Relaxed surfaces of Bi14PdBr16 (P-1)

Miller indices refer to the conventional cell with roughly a = 10.8 Å, b = 11.0 Å, c = 11.2 Å, alpha = 118.2°, beta = 108.8°, gamma = 91.9°. A slab's termination, or an adsorbate's site, needn't be the most stable one. Unless it was free, the lattice is the bulk crystal's, which may come from another functional.

A (1-10) slab (28 Bi, 32 Br and 2 Pd atoms), relaxed in r2SCAN+rVV10:
62
Lattice="11.1285 0 0 -2.4114 12.4082 0 0 0 30.6177" pbc="T T F"
Br -0.099 4.399 7.525
Br 8.655 7.905 7.501
Bi 0.501 1.376 8.926
Br 1.034 8.191 8.995
Br 4.911 8.565 9.137
Bi 8.135 10.837 9.101
Bi -1.207 6.232 9.245
Br 7.695 4.491 9.504
Br 3.655 5.027 9.784
Bi 8.725 0.927 9.973
Bi -0.108 11.422 10.075
Bi 3.087 7.815 10.936
Br 5.674 1.886 11.208
Bi 2.321 1.854 11.446
Pd 11.094 0.073 11.527
Br 0.15 4.722 11.51
Br 8.945 7.943 11.496
Bi 6.289 10.712 11.64
Bi 5.673 4.619 11.715
Br 2.911 10.485 11.67
Br 5.354 7.419 12.726
Bi 8.699 1.091 13.063
Bi -0.054 11.697 13.188
Br 3.534 4.231 13.47
Bi -0.986 6.337 13.657
Br 1.282 7.877 13.688
Br 7.718 4.343 13.805
Bi 0.496 1.694 14.025
Bi 8.132 11.193 14.178
Br 5.234 1.065 14.939
Br 5.011 10.001 15.208
Br 8.919 8.151 15.41
Br -0.021 4.679 15.679
Bi 5.798 6.959 16.44
Bi 4.716 4.049 16.592
Br 8.623 1.4 16.812
Br 1.519 10.274 16.93
Bi 3.787 11.815 16.961
Br 1.679 1.512 17.147
Bi 2.855 6.455 17.43
Bi 7.642 4.652 17.555
Br 8.576 10.732 17.891
Bi 10.668 1.124 18.902
Br -0.11 7.667 18.948
Bi 7.641 7.44 18.978
Br 5.062 1.021 19.108
Pd 5.247 5.671 19.091
Br 4.985 10.209 19.122
Bi 2.892 3.89 19.172
Br -0.462 3.857 19.41
Bi -0.286 10.337 19.682
Bi 2.909 6.73 20.543
Bi 7.616 4.816 20.644
Br 1.558 0.717 20.833
Br 8.646 1.253 21.114
Bi 4.008 11.92 21.372
Bi 5.795 7.315 21.517
Br 9.019 9.586 21.481
Br 1.767 9.961 21.623
Bi 4.712 4.367 21.691
Br 5.311 1.345 23.093
Br 5.275 10.247 23.117

A (1-10) slab (28 Bi, 32 Br and 2 Pd atoms), relaxed in r2SCAN+rVV10:
62
Lattice="11.1285 0 0 -2.4114 12.4082 0 0 0 29.9846" pbc="T T F"
Br 0.144 4.425 7.12
Br 2.47 12.049 7.705
Bi 0.696 1.231 8.503
Br 1.073 8.092 8.649
Br 4.969 8.594 8.812
Bi 8.34 10.784 8.872
Bi -1.017 5.995 8.975
Br 7.854 4.372 9.087
Bi 0.42 11.516 9.411
Bi 8.848 0.759 9.457
Br 3.788 5.031 9.456
Bi 3.178 7.8 10.614
Br 5.853 1.927 10.938
Bi 2.505 1.727 10.982
Br 0.223 4.698 10.976
Br 8.898 7.767 11.05
Pd 0.046 0.062 11.153
Bi 6.343 10.701 11.304
Bi 5.78 4.631 11.426
Br 2.964 10.438 11.417
Br 5.364 7.457 12.452
Bi 8.79 1.096 12.596
Bi -0.034 11.702 12.823
Br 3.674 4.238 13.142
Br 1.298 7.828 13.314
Bi -1.004 6.345 13.388
Br 7.763 4.346 13.534
Bi 0.606 1.692 13.591
Bi 8.185 11.238 13.794
Br 5.232 1.036 14.636
Br 4.971 10.049 14.915
Br 8.959 8.103 15.07
Br -0.019 4.708 15.349
Bi 5.745 6.914 16.19
Bi 4.606 4.051 16.394
Br 8.578 1.398 16.451
Bi 3.805 11.807 16.596
Br 1.503 10.324 16.671
Br 1.538 1.506 16.843
Bi 2.835 6.45 17.162
Bi 7.551 4.647 17.389
Br 8.566 10.694 17.533
Bi 10.561 1.113 18.559
Br -0.163 7.714 18.567
Bi 7.586 7.451 18.68
Pd 5.167 5.682 18.832
Br 5.032 10.384 18.935
Br 4.989 1.045 19.009
Br -0.64 3.816 19.047
Bi 2.707 4.017 19.003
Bi -0.377 10.352 19.371
Br 1.425 0.712 20.529
Bi 7.493 4.985 20.528
Bi 2.381 6.635 20.574
Br 8.488 1.372 20.898
Bi 3.818 12.157 21.009
Bi 5.59 7.367 21.112
Br 8.961 9.558 21.173
Br 1.728 10.06 21.335
Bi 4.517 4.513 21.482
Br 0.331 6.103 22.279
Br 5.069 1.318 22.865

A (01-1) slab (28 Bi, 32 Br and 2 Pd atoms), relaxed in r2SCAN+rVV10:
62
Lattice="10.7945 0 0 3.9163 10.6052 0 0 0 32.8854" pbc="T T F"
Br 2.65 3.088 7.206
Br 3.502 6.828 7.523
Bi 4.721 4.396 8.269
Br 7.038 6.485 8.732
Bi 4.816 9.731 9.042
Br 5.816 1.901 9.055
Br 10.948 5.596 9.069
Bi 8.794 0.25 9.549
Bi 11.287 2.196 9.744
Br 9.339 9.114 10.383
Bi 13.518 8.067 10.611
Bi 8.934 6.359 10.73
Br 3.769 4.692 10.8
Bi 2.894 0.624 10.939
Br 8.294 3.606 11.432
Pd 0.008 0.02 11.706
Bi 11.881 10.06 12.481
Br 6.741 7.029 12.712
Bi 1.195 2.544 12.787
Br 11.156 6.02 12.835
Bi 5.941 4.25 13.162
Br 5.397 1.539 13.297
Bi 3.439 8.429 13.669
Bi 5.937 10.376 13.863
Bi 9.961 0.825 14.475
Br 3.762 4.977 14.653
Br 9.273 8.937 14.745
Br 7.541 4.077 15.368
Bi 10.026 6.097 15.475
Br 11.195 3.699 16.133
Br 12.232 7.405 16.379
Br 6.092 8.074 16.506
Br 3.213 1.174 16.753
Bi 8.298 9.382 17.41
Br 6.867 0.797 17.517
Br 9.05 6.542 18.141
Br 14.562 10.502 18.233
Bi 4.447 4.049 18.41
Bi 12.387 5.103 19.023
Bi 4.091 7.049 19.216
Br 9.011 3.335 19.588
Bi 8.466 0.624 19.723
Bi 2.418 2.33 20.098
Br 7.168 9.459 20.05
Br 11.583 8.449 20.173
Bi 6.443 5.419 20.404
Pd 3.605 4.854 21.18
Br 6.113 1.267 21.454
Bi 11.514 4.249 21.946
Br 10.639 0.181 22.086
Bi 9.39 9.12 22.156
Bi 4.806 7.412 22.274
Br 8.984 6.365 22.503
Bi 3.12 2.678 23.141
Bi 5.613 4.624 23.336
Br 8.592 2.972 23.83
Bi 2.713 5.748 23.844
Br 7.375 9.882 23.816
Br 11.286 8.994 24.154
Bi 9.686 0.477 24.616
Br 4.027 8.651 25.362
Br 0.963 1.786 25.679

A (101) slab (28 Bi, 32 Br and 2 Pd atoms), relaxed in r2SCAN+rVV10 with the first 22 atoms held:
62
Lattice="10.9536 0 0 -4.9969 17.1288 0 0 0 25.9305" pbc="T T F"
Bi 0.046 3.039 10.897
Br 0.04 5.778 11.069
Br -1.953 12.9 11.132
Br 5.909 2.296 11.228
Br 2.085 12.694 11.435
Bi 4.577 5.536 11.493
Bi 6.132 10.36 11.832
Br -2.088 16.97 12.048
Bi 3.692 8.424 12.343
Br 8.909 3.299 12.844
Br 0.115 9.678 12.922
Br 5.905 14.209 13.008
Br 2.107 3.459 13.087
Bi 2.327 15.462 13.588
Br 8.107 6.917 13.882
Bi -0.112 13.527 14.098
Bi 6.44 1.221 14.438
Br 3.935 11.192 14.496
Br 5.107 4.461 14.703
Br -2.981 10.986 14.798
Br 0.023 0.979 14.862
Bi 0.017 3.719 15.033
Br 5.559 1.91 7.386
Br 2.328 13.034 7.39
Bi 7.685 7.436 8.06
Br -1.938 15.495 8.273
Bi 5.281 5.439 8.496
Br 9.277 3.29 8.812
Bi 6.816 10.386 8.844
Br 0.16 10.446 9.007
Br 5.533 13.499 9.031
Br 2.346 2.953 9.154
Bi 0.479 13.228 9.283
Bi 4.389 0.736 9.509
Bi 2.867 7.248 9.587
Bi 3.78 10.255 9.807
Br 1.439 15.98 10.045
Pd 5.691 7.939 10.122
Bi 7.612 5.578 10.506
Br 10.209 0.106 10.591
Bi -3.88 15.093 10.655
Bi -2.388 8.685 10.751
Bi -2.546 15.202 15.179
Br 0.808 6.651 15.339
Bi -1.054 8.794 15.275
Bi 3.404 1.179 15.424
Pd 0.328 15.948 15.809
Br 4.581 7.907 15.885
Bi 2.24 13.631 16.124
Bi 3.153 16.638 16.343
Bi 6.628 6.021 16.421
Bi 5.541 10.659 16.647
Br 8.67 3.804 16.776
Br 0.487 10.387 16.899
Br 5.86 13.44 16.923
Br 1.74 3.468 17.118
Bi -0.796 13.501 17.087
Bi 5.735 1.319 17.435
Br 7.957 8.391 17.657
Bi -1.665 16.45 17.87
Br 5.457 4.847 18.545
Br 3.692 10.852 18.541

A (110) slab (28 Bi, 32 Br and 2 Pd atoms), relaxed in r2SCAN+rVV10 with the first 34 atoms held:
62
Lattice="11.1285 0 0 1.7081 15.4962 0 0 0 29.2462" pbc="T T F"
Bi 1.315 2.56 11.312
Pd 7.624 8.117 11.527
Bi 2.804 13.673 11.741
Bi 10.027 9.823 12.105
Bi 7.106 10.899 12.493
Bi 9.99 6.723 12.695
Br 2.325 4.661 12.752
Br 7.609 14.451 12.782
Br 2.4 0.517 13.115
Bi 8.078 0.794 13.108
Br 10.084 2.87 13.257
Bi 5.254 8.459 13.263
Br 11.651 13.801 13.332
Bi 7.062 5.862 13.419
Br 1.865 8.473 13.423
Br 6.028 2.573 13.512
Br 4.018 12.091 13.671
Br 7.726 12.26 15.576
Br 4.008 6.281 15.734
Br 8.17 0.382 15.823
Bi 2.973 2.992 15.827
Br 11.221 10.549 15.914
Bi 4.782 0.395 15.983
Br 11.079 5.985 15.989
Bi 1.957 8.061 16.138
Br 7.635 8.338 16.132
Br 7.711 4.194 16.494
Br 4.134 9.9 16.464
Bi 11.174 2.131 16.551
Bi 4.638 13.452 16.753
Bi 1.716 14.528 17.141
Bi 8.939 10.677 17.505
Pd 2.411 0.738 17.72
Bi 8.72 6.294 17.934
Br 5.349 0.3 7.158
Br 11.184 4.244 9.444
Br 9.166 13.541 9.438
Bi 8.244 10.454 9.681
Bi 7.172 15.403 9.739
Br 3.647 2.488 9.845
Bi 9.999 7.75 9.831
Br 5.147 13.313 9.851
Br 11.113 0.233 10.033
Br 7.636 1.795 10.271
Bi 5.269 9.526 10.399
Br 1.81 11.393 10.51
Bi 8.222 5.225 10.629
Bi 5.254 6.37 10.994
Bi 4.782 2.484 18.252
Bi 1.813 3.63 18.618
Br 9.933 12.957 18.737
Bi 6.475 14.825 18.847
Br 2.4 7.059 18.976
Br 10.051 8.621 19.213
Bi 11.165 1.104 19.415
Br 6.389 6.366 19.401
Br 6.597 11.038 19.395
Bi 4.571 8.948 19.507
Bi 3.5 13.897 19.565
Br 9.98 4.61 19.802
Br 2.577 10.81 19.808
Br 4.686 8.555 22.088
